Relaxed structures: P6322 Ni3N(0001) on Fm-3m Cu(111)

4 cells of Ni3N(0001) on 13 of Cu(111), with [2-1-10] along [3-41]; the film is strained by −0.4% and −0.4% in the plane and +0.7% along its normal. The learned potential PET-MAD placed the film on the substrate, for up to three pairs of terminations. DFT then relaxed up to 6 Å on each side of the interface, with the rest of the substrate held and the rest of the film rigid, and the same atoms of each slab alone.

The interface (78 Cu, 24 N and 72 Ni atoms), relaxed in r2SCAN+rVV10:
174
Lattice="-2.5239 8.7432 0 -6.3098 -6.5574 0 0 0 38.4" pbc="T T F"
Cu -6.309 -3.648 7.34
Cu -3.785 -3.648 7.34
Cu -7.571 -1.462 7.34
Cu -5.047 -1.462 7.34
Cu -2.523 -1.462 7.34
Cu -6.309 0.724 7.34
Cu -3.785 0.724 7.34
Cu -1.261 0.724 7.34
Cu -7.571 2.909 7.34
Cu -5.047 2.909 7.34
Cu -2.523 2.909 7.34
Cu -3.785 5.095 7.34
Cu -2.523 7.281 7.34
Cu -6.31 -5.106 9.368
Cu -5.048 -2.92 9.368
Cu -6.31 -0.734 9.368
Cu -3.786 -0.734 9.368
Cu -1.262 -0.734 9.368
Cu -7.572 1.452 9.368
Cu -5.048 1.452 9.368
Cu -2.524 1.452 9.368
Cu -6.31 3.638 9.368
Cu -3.786 3.638 9.368
Cu -1.262 3.638 9.368
Cu -5.048 5.823 9.368
Cu -2.524 5.823 9.368
Cu -5.043 -4.369 11.4
Cu -6.305 -2.184 11.4
Cu -3.781 -2.184 11.4
Cu -7.567 0.002 11.4
Cu -5.043 0.002 11.4
Cu -2.519 0.002 11.4
Cu -8.829 2.188 11.4
Cu -6.305 2.188 11.4
Cu -3.781 2.188 11.4
Cu -1.257 2.188 11.4
Cu -5.043 4.374 11.4
Cu -2.519 4.374 11.4
Cu -3.781 6.559 11.4
Cu -6.318 -3.635 13.449
Cu -2.543 -1.45 13.444
Cu -3.789 0.742 13.446
Cu -1.267 0.74 13.445
Cu -7.567 2.918 13.444
Cu -2.529 2.94 13.443
Cu -2.533 7.3 13.448
Cu -3.797 -3.639 13.453
Cu -5.063 -1.453 13.459
Cu -7.581 -1.435 13.461
Cu -6.305 0.738 13.46
Cu -5.045 2.928 13.454
Cu -3.798 5.121 13.454
Cu -6.283 -5.111 15.478
Cu -5.053 -2.92 15.514
Cu -6.312 -0.702 15.527
Cu -3.817 -0.692 15.488
Cu -1.306 -0.712 15.476
Cu -7.569 1.455 15.493
Cu -5.025 1.499 15.512
Cu -2.512 1.525 15.474
Cu -6.294 3.65 15.504
Cu -3.78 3.699 15.502
Cu -1.244 3.685 15.493
Cu -5.08 5.849 15.505
Cu -2.553 5.871 15.515
Cu -3.812 -2.09 17.543
Cu -2.599 0.157 17.48
Cu -6.351 2.166 17.548
Cu -1.102 2.207 17.49
Cu -2.448 4.384 17.546
Cu -2.597 8.628 17.494
Cu -4.978 -4.449 17.587
Cu -6.222 -2.166 17.573
Cu -7.618 -0.045 17.576
Cu -5.08 0.115 17.572
Cu -3.719 2.332 17.58
Cu -5.047 4.401 17.592
Cu -3.918 6.578 17.585
Ni -5.629 -3.514 19.639
Ni -2.925 -2.919 19.622
Ni -7.382 -1.742 19.615
Ni -4.855 -1.079 19.617
Ni -6.697 0.776 19.616
Ni -4.202 1.326 19.638
Ni -6.072 3.372 19.627
Ni -3.633 4.065 19.624
Ni -2.798 6.706 19.64
Ni -6.014 -5.971 19.654
Ni -2.223 -0.474 19.661
Ni -1.874 2.24 19.658
N -4.425 -2.537 20.606
N -1.265 0.782 20.574
N -5.648 1.876 20.604
N -2.546 5.173 20.607
Ni -6.557 -4.663 21.731
Ni -3.997 -3.985 21.698
Ni -5.912 -2.152 21.727
Ni -3.382 -1.412 21.708
Ni -0.806 -0.671 21.727
Ni -7.788 -0.3 21.729
Ni -5.249 0.402 21.729
Ni -2.753 1.096 21.725
Ni -7.157 2.218 21.702
Ni -4.616 2.972 21.696
Ni -2.101 3.702 21.711
Ni -4.024 5.514 21.695
N -5.059 -5.062 22.765
N -1.896 -1.769 22.763
N -6.313 -0.686 22.781
N -3.151 2.59 22.764
Ni -6.098 -6.179 23.827
Ni -5.491 -3.594 23.829
Ni -2.942 -2.899 23.821
Ni -7.36 -1.812 23.831
Ni -4.82 -1.034 23.834
Ni -2.34 -0.313 23.829
Ni -6.761 0.784 23.832
Ni -4.203 1.475 23.827
Ni -1.669 2.242 23.83
Ni -6.087 3.335 23.824
Ni -3.601 4.059 23.825
Ni -2.936 6.613 23.829
N -4.417 -2.509 24.885
N -1.262 0.77 24.885
N -5.679 1.863 24.885
N -2.524 5.142 24.885
Ni -6.528 -4.669 25.949
Ni -3.971 -3.972 25.949
Ni -5.907 -2.163 25.949
Ni -3.373 -1.391 25.949
Ni -0.816 -0.693 25.949
Ni -7.79 -0.298 25.949
Ni -5.233 0.4 25.949
Ni -2.753 1.116 25.949
Ni -7.169 2.209 25.949
Ni -4.635 2.981 25.949
Ni -2.078 3.678 25.949
Ni -4.014 5.487 25.949
N -5.048 -5.057 27.007
N -1.893 -1.778 27.007
N -6.31 -0.686 27.007
N -3.155 2.593 27.007
Ni -6.104 -6.178 28.054
Ni -5.492 -3.583 28.053
Ni -2.95 -2.899 28.054
Ni -7.366 -1.806 28.054
Ni -4.813 -1.041 28.057
Ni -2.337 -0.304 28.053
Ni -6.754 0.788 28.053
Ni -4.212 1.473 28.054
Ni -1.658 2.238 28.057
Ni -6.075 3.33 28.057
Ni -3.599 4.067 28.053
Ni -2.92 6.609 28.057
N -4.417 -2.508 29.15
N -1.262 0.771 29.15
N -5.679 1.864 29.15
N -2.524 5.143 29.15
Ni -6.493 -4.672 30.191
Ni -3.991 -3.998 30.194
Ni -5.921 -2.136 30.195
Ni -3.338 -1.393 30.191
Ni -0.836 -0.72 30.194
Ni -7.755 -0.3 30.191
Ni -5.253 0.373 30.194
Ni -2.767 1.142 30.195
Ni -7.183 2.235 30.195
Ni -4.6 2.978 30.191
Ni -2.098 3.652 30.194
Ni -4.029 5.514 30.195
N -5.048 -5.06 31.097
N -1.893 -1.782 31.097
N -6.31 -0.689 31.097
N -3.155 2.59 31.097

The strained slab of P6322 Ni3N(0001) alone (24 N and 72 Ni atoms), relaxed in r2SCAN+rVV10:
96
Lattice="-2.5239 8.7432 0 -6.3098 -6.5574 0 0 0 25.6" pbc="T T F"
Ni -6.039 -6.176 7.093
Ni -5.537 -3.643 7.101
Ni -2.884 -2.899 7.093
Ni -7.301 -1.805 7.093
Ni -4.857 -0.968 7.099
Ni -2.382 -0.365 7.101
Ni -6.799 0.728 7.101
Ni -4.146 1.474 7.093
Ni -1.702 2.31 7.099
Ni -6.12 3.403 7.099
Ni -3.644 4.006 7.101
Ni -2.964 6.682 7.099
N -4.421 -2.502 7.904
N -1.267 0.777 7.904
N -5.683 1.87 7.904
N -2.528 5.148 7.904
Ni -6.542 -4.682 9.13
Ni -3.979 -3.952 9.13
Ni -5.899 -2.167 9.128
Ni -3.387 -1.404 9.13
Ni -0.824 -0.673 9.13
Ni -7.804 -0.311 9.13
Ni -5.241 0.42 9.13
Ni -2.744 1.112 9.128
Ni -7.161 2.204 9.128
Ni -4.649 2.968 9.13
Ni -2.086 3.699 9.13
Ni -4.006 5.483 9.128
N -5.049 -5.055 10.158
N -1.894 -1.776 10.158
N -6.311 -0.684 10.158
N -3.156 2.595 10.158
Ni -6.095 -6.174 11.234
Ni -5.493 -3.59 11.231
Ni -2.94 -2.895 11.234
Ni -7.357 -1.803 11.234
Ni -4.821 -1.038 11.232
Ni -2.338 -0.312 11.231
Ni -6.755 0.781 11.231
Ni -4.202 1.476 11.234
Ni -1.666 2.241 11.232
Ni -6.083 3.334 11.232
Ni -3.6 4.06 11.231
Ni -2.929 6.613 11.232
N -4.418 -2.507 12.286
N -1.263 0.771 12.286
N -5.68 1.864 12.286
N -2.525 5.143 12.286
Ni -6.528 -4.668 13.35
Ni -3.972 -3.971 13.35
Ni -5.908 -2.162 13.35
Ni -3.373 -1.39 13.35
Ni -0.817 -0.692 13.35
Ni -7.79 -0.297 13.35
Ni -5.234 0.401 13.35
Ni -2.753 1.117 13.35
Ni -7.17 2.21 13.35
Ni -4.635 2.982 13.35
Ni -2.079 3.679 13.35
Ni -4.015 5.488 13.35
N -5.049 -5.056 14.408
N -1.894 -1.777 14.408
N -6.311 -0.685 14.408
N -3.156 2.594 14.408
Ni -6.105 -6.176 15.455
Ni -5.493 -3.582 15.454
Ni -2.95 -2.898 15.455
Ni -7.367 -1.805 15.455
Ni -4.814 -1.04 15.458
Ni -2.338 -0.303 15.454
Ni -6.755 0.79 15.454
Ni -4.212 1.474 15.455
Ni -1.659 2.239 15.458
Ni -6.075 3.332 15.458
Ni -3.6 4.068 15.454
Ni -2.921 6.61 15.458
N -4.418 -2.507 16.552
N -1.263 0.772 16.552
N -5.68 1.865 16.552
N -2.525 5.144 16.552
Ni -6.494 -4.671 17.593
Ni -3.992 -3.997 17.595
Ni -5.922 -2.135 17.596
Ni -3.339 -1.392 17.593
Ni -0.837 -0.719 17.595
Ni -7.756 -0.299 17.593
Ni -5.254 0.374 17.595
Ni -2.767 1.143 17.596
Ni -7.184 2.236 17.596
Ni -4.601 2.979 17.593
Ni -2.099 3.653 17.595
Ni -4.029 5.515 17.596
N -5.048 -5.059 18.499
N -1.894 -1.78 18.499
N -6.311 -0.687 18.499
N -3.156 2.591 18.499

The interface (78 Cu, 24 N and 72 Ni atoms), relaxed in r2SCAN+rVV10:
174
Lattice="-2.5239 8.7432 0 -6.3098 -6.5574 0 0 0 38.4" pbc="T T F"
Cu -6.309 -3.648 7.692
Cu -3.785 -3.648 7.692
Cu -7.571 -1.462 7.692
Cu -5.047 -1.462 7.692
Cu -2.523 -1.462 7.692
Cu -6.309 0.724 7.692
Cu -3.785 0.724 7.692
Cu -1.261 0.724 7.692
Cu -7.571 2.909 7.692
Cu -5.047 2.909 7.692
Cu -2.523 2.909 7.692
Cu -3.785 5.095 7.692
Cu -2.523 7.281 7.692
Cu -6.31 -5.106 9.719
Cu -5.048 -2.92 9.719
Cu -6.31 -0.734 9.719
Cu -3.786 -0.734 9.719
Cu -1.262 -0.734 9.719
Cu -7.572 1.452 9.719
Cu -5.048 1.452 9.719
Cu -2.524 1.452 9.719
Cu -6.31 3.638 9.719
Cu -3.786 3.638 9.719
Cu -1.262 3.638 9.719
Cu -5.048 5.823 9.719
Cu -2.524 5.823 9.719
Cu -5.043 -4.369 11.752
Cu -6.305 -2.184 11.752
Cu -3.781 -2.184 11.752
Cu -7.567 0.002 11.752
Cu -5.043 0.002 11.752
Cu -2.519 0.002 11.752
Cu -8.829 2.188 11.752
Cu -6.305 2.188 11.752
Cu -3.781 2.188 11.752
Cu -1.257 2.188 11.752
Cu -5.043 4.374 11.752
Cu -2.519 4.374 11.752
Cu -3.781 6.559 11.752
Cu -6.308 -3.625 13.808
Cu -3.787 -3.629 13.803
Cu -7.57 -1.463 13.794
Cu -5.04 -1.432 13.791
Cu -2.519 -1.44 13.814
Cu -6.329 0.749 13.794
Cu -3.792 0.742 13.809
Cu -1.264 0.742 13.806
Cu -7.582 2.932 13.816
Cu -5.052 2.928 13.803
Cu -2.527 2.92 13.816
Cu -3.789 5.109 13.805
Cu -2.522 7.294 13.805
Cu -5.029 -2.836 15.832
Cu -6.307 -0.705 15.806
Cu -5.091 1.468 15.835
Cu -2.48 5.813 15.835
Cu -6.331 -5.061 15.869
Cu -3.746 -0.703 15.882
Cu -1.226 -0.687 15.861
Cu -7.581 1.506 15.887
Cu -2.517 1.452 15.867
Cu -1.267 3.641 15.887
Cu -6.304 3.673 15.86
Cu -3.783 3.662 15.864
Cu -5.038 5.85 15.859
Cu -5.111 -4.17 17.79
Cu -3.885 2.056 17.8
Cu -3.595 6.567 17.785
Cu -6.375 -2.143 17.876
Cu -5.013 -0.042 17.86
Cu -7.517 0.085 17.874
Cu -5.037 4.402 17.913
Cu -6.257 -6.439 18.007
Cu -3.738 -2.218 18.013
Cu -2.456 -0.052 18.002
Cu -1.345 2.201 18.008
Cu -6.265 2.28 18.006
Cu -2.588 4.396 18.006
N -2.104 -1.634 19.24
N -2.899 2.73 19.231
N -7.565 3.403 19.237
N -6.29 -0.69 19.272
Ni -3.97 -4.073 20.097
Ni -4.521 3.021 20.1
Ni -4.087 5.544 20.096
Ni -0.88 -0.707 20.248
Ni -2.715 1.195 20.238
Ni -6.45 -4.74 20.252
Ni -5.803 -2.149 20.293
Ni -7.798 -0.389 20.294
Ni -5.263 0.472 20.273
Ni -3.46 -1.373 20.365
Ni -7.118 2.093 20.359
Ni -1.978 3.756 20.358
N -5.034 4.404 21.256
N -6.839 -3.271 21.366
N -3.787 0.12 21.362
N -8.248 1.067 21.363
Ni -2.946 -2.891 22.338
Ni -6.063 3.3 22.336
Ni -3.555 4.069 22.334
Ni -6.116 -6.173 22.391
Ni -5.364 -3.592 22.378
Ni -7.332 -1.81 22.427
Ni -4.808 -1.032 22.422
Ni -2.289 -0.286 22.386
Ni -6.736 0.763 22.42
Ni -4.245 1.556 22.379
Ni -1.639 2.196 22.384
Ni -2.961 6.514 22.375
N -5.018 -5.081 23.433
N -1.899 -1.786 23.432
N -3.131 2.606 23.431
N -6.294 -0.693 23.48
Ni -6.51 -4.713 24.494
Ni -3.981 -3.957 24.495
Ni -5.841 -2.162 24.514
Ni -3.367 -1.438 24.503
Ni -0.84 -0.677 24.497
Ni -7.798 -0.347 24.51
Ni -5.249 0.439 24.512
Ni -2.701 1.133 24.497
Ni -7.111 2.219 24.507
Ni -4.623 2.948 24.492
Ni -2.1 3.704 24.505
Ni -3.974 5.495 24.494
N -6.927 -3.242 25.563
N -3.772 0.037 25.563
N -8.189 1.129 25.563
N -5.034 4.408 25.563
Ni -6.113 -6.151 26.617
Ni -5.437 -3.587 26.617
Ni -2.958 -2.872 26.617
Ni -7.375 -1.78 26.617
Ni -4.816 -1.083 26.615
Ni -2.282 -0.309 26.617
Ni -6.699 0.784 26.617
Ni -4.22 1.499 26.617
Ni -1.661 2.195 26.615
Ni -6.077 3.288 26.615
Ni -3.544 4.063 26.617
Ni -2.923 6.567 26.615
N -5.035 -5.064 27.675
N -1.88 -1.785 27.675
N -6.297 -0.692 27.675
N -3.142 2.586 27.675
Ni -6.524 -4.708 28.716
Ni -3.979 -3.956 28.719
Ni -5.862 -2.16 28.717
Ni -3.369 -1.43 28.716
Ni -0.824 -0.678 28.719
Ni -7.786 -0.337 28.716
Ni -5.241 0.415 28.719
Ni -2.707 1.119 28.717
Ni -7.124 2.212 28.717
Ni -4.631 2.942 28.716
Ni -2.086 3.694 28.719
Ni -3.969 5.491 28.717
N -6.927 -3.243 29.905
N -3.772 0.036 29.905
N -8.189 1.129 29.905
N -5.034 4.407 29.905
Ni -6.118 -6.092 30.747
Ni -5.379 -3.612 30.743
Ni -2.963 -2.813 30.747
Ni -7.38 -1.72 30.747
Ni -4.861 -1.12 30.747
Ni -2.224 -0.333 30.743
Ni -6.641 0.76 30.743
Ni -4.225 1.559 30.747
Ni -1.706 2.159 30.747
Ni -6.123 3.252 30.747
Ni -3.486 4.039 30.743
Ni -2.968 6.53 30.747

The strained slab of P6322 Ni3N(0001) alone (24 N and 72 Ni atoms), relaxed in r2SCAN+rVV10:
96
Lattice="-2.5239 8.7432 0 -6.3098 -6.5574 0 0 0 25.6" pbc="T T F"
N -5.025 -5.058 7.146
N -1.87 -1.779 7.147
N -6.286 -0.686 7.147
N -3.132 2.592 7.147
Ni -6.486 -4.714 8.022
Ni -4.003 -3.964 8.026
Ni -5.855 -2.123 8.021
Ni -3.331 -1.435 8.022
Ni -0.848 -0.685 8.026
Ni -7.748 -0.342 8.022
Ni -5.265 0.408 8.026
Ni -2.7 1.156 8.021
Ni -7.117 2.249 8.021
Ni -4.593 2.937 8.022
Ni -2.109 3.686 8.026
Ni -3.962 5.528 8.021
N -6.92 -3.235 9.069
N -3.765 0.043 9.069
N -8.182 1.136 9.069
N -5.027 4.415 9.069
Ni -6.106 -6.151 10.145
Ni -5.43 -3.566 10.144
Ni -2.951 -2.872 10.145
Ni -7.368 -1.779 10.145
Ni -4.796 -1.079 10.144
Ni -2.275 -0.288 10.144
Ni -6.692 0.805 10.144
Ni -4.213 1.5 10.145
Ni -1.641 2.2 10.144
Ni -6.058 3.293 10.144
Ni -3.537 4.084 10.144
Ni -2.903 6.571 10.144
N -5.024 -5.053 11.192
N -1.869 -1.774 11.192
N -6.286 -0.681 11.192
N -3.131 2.598 11.192
Ni -6.512 -4.706 12.252
Ni -3.982 -3.937 12.254
Ni -5.846 -2.143 12.255
Ni -3.357 -1.427 12.252
Ni -0.827 -0.658 12.254
Ni -7.774 -0.334 12.252
Ni -5.244 0.435 12.254
Ni -2.691 1.136 12.255
Ni -7.107 2.229 12.255
Ni -4.619 2.944 12.252
Ni -2.089 3.713 12.254
Ni -3.953 5.507 12.255
N -6.919 -3.233 13.314
N -3.764 0.045 13.314
N -8.181 1.138 13.314
N -5.026 4.417 13.314
Ni -6.104 -6.142 14.367
Ni -5.428 -3.578 14.367
Ni -2.949 -2.864 14.367
Ni -7.366 -1.771 14.367
Ni -4.807 -1.075 14.365
Ni -2.273 -0.3 14.367
Ni -6.69 0.793 14.367
Ni -4.211 1.508 14.367
Ni -1.652 2.204 14.365
Ni -6.069 3.297 14.365
Ni -3.535 4.072 14.367
Ni -2.914 6.576 14.365
N -5.026 -5.055 15.425
N -1.871 -1.776 15.425
N -6.288 -0.684 15.425
N -3.133 2.595 15.425
Ni -6.515 -4.699 16.466
Ni -3.97 -3.947 16.469
Ni -5.853 -2.151 16.467
Ni -3.36 -1.421 16.466
Ni -0.816 -0.669 16.469
Ni -7.777 -0.328 16.466
Ni -5.232 0.424 16.469
Ni -2.698 1.128 16.467
Ni -7.115 2.221 16.467
Ni -4.622 2.951 16.466
Ni -2.077 3.703 16.469
Ni -3.96 5.499 16.467
N -6.918 -3.234 17.655
N -3.764 0.045 17.655
N -8.181 1.137 17.655
N -5.026 4.416 17.655
Ni -6.11 -6.083 18.497
Ni -5.371 -3.603 18.494
Ni -2.955 -2.804 18.497
Ni -7.372 -1.711 18.497
Ni -4.853 -1.111 18.498
Ni -2.216 -0.324 18.494
Ni -6.633 0.769 18.494
Ni -4.217 1.567 18.497
Ni -1.698 2.167 18.498
Ni -6.115 3.26 18.498
Ni -3.478 4.048 18.494
Ni -2.96 6.539 18.498
